Relaxed surfaces of In4AsP3 (Amm2)

Miller indices refer to the conventional cell with roughly a = 4.3 Å, b = 8.5 Å, c = 12.0 Å. A slab's termination, or an adsorbate's site, needn't be the most stable one. Unless it was free, the lattice is the bulk crystal's, which may come from another functional.

A (010) slab (3 As, 12 In and 9 P atoms), relaxed in r2SCAN+rVV10 with the first 8 atoms held:
24
Lattice="4.1955 0 0 0 11.8701 0 0 0 24.8667" pbc="T T F"
In 0 0.058 11.366
P 2.098 1.535 11.366
In 0 5.94 11.366
As 2.098 7.478 11.366
In 2.098 3.045 13.426
P 0 4.506 13.469
In 2.098 8.981 13.501
P 0 10.441 13.458
As 2.098 1.739 6.844
P 2.098 7.594 6.991
In 0 0.423 7.587
In 0 6.373 7.67
In 2.098 2.966 9.204
In 2.098 8.96 9.16
P 0 4.439 9.293
P 0 10.429 9.28
P 2.098 7.434 15.537
As 2.098 1.519 15.582
In 0 5.969 15.603
In 0 11.824 15.644
In 2.098 9.3 17.229
In 2.098 3.504 17.26
P 0 4.755 17.864
P 0 10.532 17.863

A (010) slab (3 As, 12 In and 9 P atoms), relaxed in r2SCAN+rVV10:
24
Lattice="4.1955 0 0 0 11.8701 0 0 0 26.9383" pbc="T T F"
P 0 4.564 6.997
In 2.098 3.436 7.649
As 2.098 7.646 8.896
In 0 6.097 9.136
P 2.098 1.442 9.274
In 0 0.169 9.82
P 0 4.513 11.274
In 2.098 8.655 11.262
In 2.098 3.076 11.389
P 0 10.19 11.452
As 2.098 1.458 13.469
In 0 5.86 13.469
P 2.098 7.338 13.469
In 0 11.742 13.469
In 2.098 3.076 15.549
P 0 10.19 15.487
P 0 4.513 15.664
In 2.098 8.655 15.676
In 0 0.169 17.118
P 2.098 1.442 17.664
In 0 6.097 17.803
As 2.098 7.646 18.042
In 2.098 3.436 19.29
P 0 4.564 19.941

A (100) slab (3 As, 12 In and 9 P atoms), relaxed in r2SCAN+rVV10 with the first 8 atoms held:
24
Lattice="7.2684 0 0 -2.4242 6.8522 0 0 0 24.8287" pbc="T T F"
P 0.047 2.543 11.365
In 2.47 3.392 11.365
P 2.463 5.96 11.365
In -2.421 6.85 11.365
P 3.676 2.54 13.463
In -1.17 3.351 13.463
As -1.164 5.961 13.463
In 1.295 6.838 13.463
P -0.086 2.648 6.966
P 2.319 6.05 6.966
In 6.965 0.215 7.541
In 2.142 3.624 7.628
In -1.14 3.328 9.206
In 1.326 6.817 9.206
P 3.702 2.521 9.287
As -1.143 5.947 9.252
P 0.076 2.515 15.542
P 2.498 5.942 15.542
In 2.494 3.375 15.613
In -2.365 6.81 15.68
In 3.378 0.196 17.2
In 5.786 3.603 17.2
P 3.56 2.622 17.82
As -1.311 6.065 18.006

A (124) slab (5 As, 20 In and 15 P atoms), relaxed in r2SCAN+rVV10 with the first 8 atoms held:
40
Lattice="8.3923 0 0 -0.0006 11.867 0 0 0 22.8029" pbc="T T F"
In 4.154 0 11.404
As 2.055 4.45 11.405
P 6.257 4.446 11.404
In 4.192 5.933 11.366
In 8.317 5.96 11.399
P 2.06 10.383 11.399
P 6.252 10.387 11.399
In 8.354 11.84 11.437
As 6.228 10.138 6.872
P 6.247 4.341 7.025
P 2.068 4.352 6.991
P 2.085 10.182 7.016
In 8.369 11.41 7.586
In 4.143 11.476 7.648
In 4.156 5.588 7.654
In 8.356 5.553 7.681
In 2.097 3.004 9.176
In 6.218 3.034 9.233
In 6.255 8.939 9.248
P 4.164 1.506 9.314
As 8.347 1.5 9.284
P 4.161 7.471 9.327
P 8.349 7.467 9.332
In 2.059 8.934 9.259
P 4.162 1.51 13.477
P 8.345 1.514 13.482
In 6.254 2.994 13.548
As 4.159 7.456 13.514
P 8.347 7.459 13.486
In 2.057 2.961 13.603
In 2.019 8.973 13.567
In 6.292 8.978 13.576
In 8.354 5.531 15.123
In 4.154 5.468 15.181
In 4.14 11.493 15.156
In 8.365 11.528 15.185
P 2.034 4.269 15.811
P 6.278 4.26 15.778
P 2.048 10.261 15.788
As 6.261 10.217 15.933

A (111) slab (3 As, 12 In and 9 P atoms), relaxed in r2SCAN+rVV10 with the first 8 atoms held:
24
Lattice="7.2684 0 0 2.4242 8.0346 0 0 0 23.7435" pbc="T T F"
In 5.973 6.927 10.748
In 4.799 2.893 10.758
P 7.221 2.169 11.202
As 8.433 6.18 11.206
In 9.689 8.032 12.531
In 8.438 3.953 12.569
P 3.593 3.261 12.992
P 4.806 7.274 12.995
As 1.416 3.867 7.297
P 2.561 7.991 7.434
In 6.585 5.303 7.62
In 7.367 8.012 7.714
In 2.454 5.818 8.792
In 1.06 1.812 8.873
P 4.807 5.062 9.447
P 3.513 1.12 9.479
In 3.515 1.16 14.397
In 4.61 5.084 14.383
P 7.056 4.399 14.742
As 6.067 0.325 14.951
In 8.806 5.887 15.736
In 7.689 2.204 15.769
P 2.761 2.346 16.652
P 3.396 4.484 16.66

A (100) slab (6 As, 24 In and 18 P atoms), relaxed in r2SCAN+rVV10:
48
Lattice="7.2684 0 0 -2.4199 13.7044 0 0 0 26.9264" pbc="T T F"
As 0.82 6.073 6.797
P 4.157 3.158 6.989
In 5.629 5.343 7.335
In 1.794 3.82 7.593
P 2.433 9.443 8.965
P 0.127 12.891 8.974
In 2.033 6.937 9.119
P 0.085 2.589 9.23
In 4.773 3.293 9.465
P 4.461 5.917 9.501
In 0.337 0.098 9.622
In 0.255 10.461 9.638
In 3.503 10.092 11.187
P -1.31 9.388 11.322
As 3.527 12.752 11.309
In 1.047 13.614 11.271
In 1.146 3.361 11.448
As 1.03 5.965 11.355
In 5.841 6.836 11.409
P 3.546 2.442 11.482
P 2.349 9.376 13.394
In -0.075 10.231 13.415
P -0.125 12.792 13.398
P -0.075 2.524 13.532
In 4.769 3.379 13.512
P 4.719 5.94 13.528
In 2.321 6.819 13.454
In 4.745 13.671 13.472
P -1.298 9.295 15.444
In 3.57 10.214 15.479
In 0.997 13.688 15.518
P 3.534 2.536 15.604
As 1.102 5.9 15.618
As 3.454 12.817 15.572
In 1.079 3.24 15.739
In 5.891 6.762 15.656
In 5.099 3.608 17.288
In 2.761 6.95 17.304
P -0.384 12.769 17.426
In -0.071 10.145 17.461
P 2.509 9.441 17.697
In 6.878 0.084 17.807
P 0.009 2.591 17.961
P 4.972 6.039 17.952
In 4.218 10.672 19.334
In 0.785 12.195 19.592
P -0.688 10.01 19.938
As 3.244 12.925 20.13
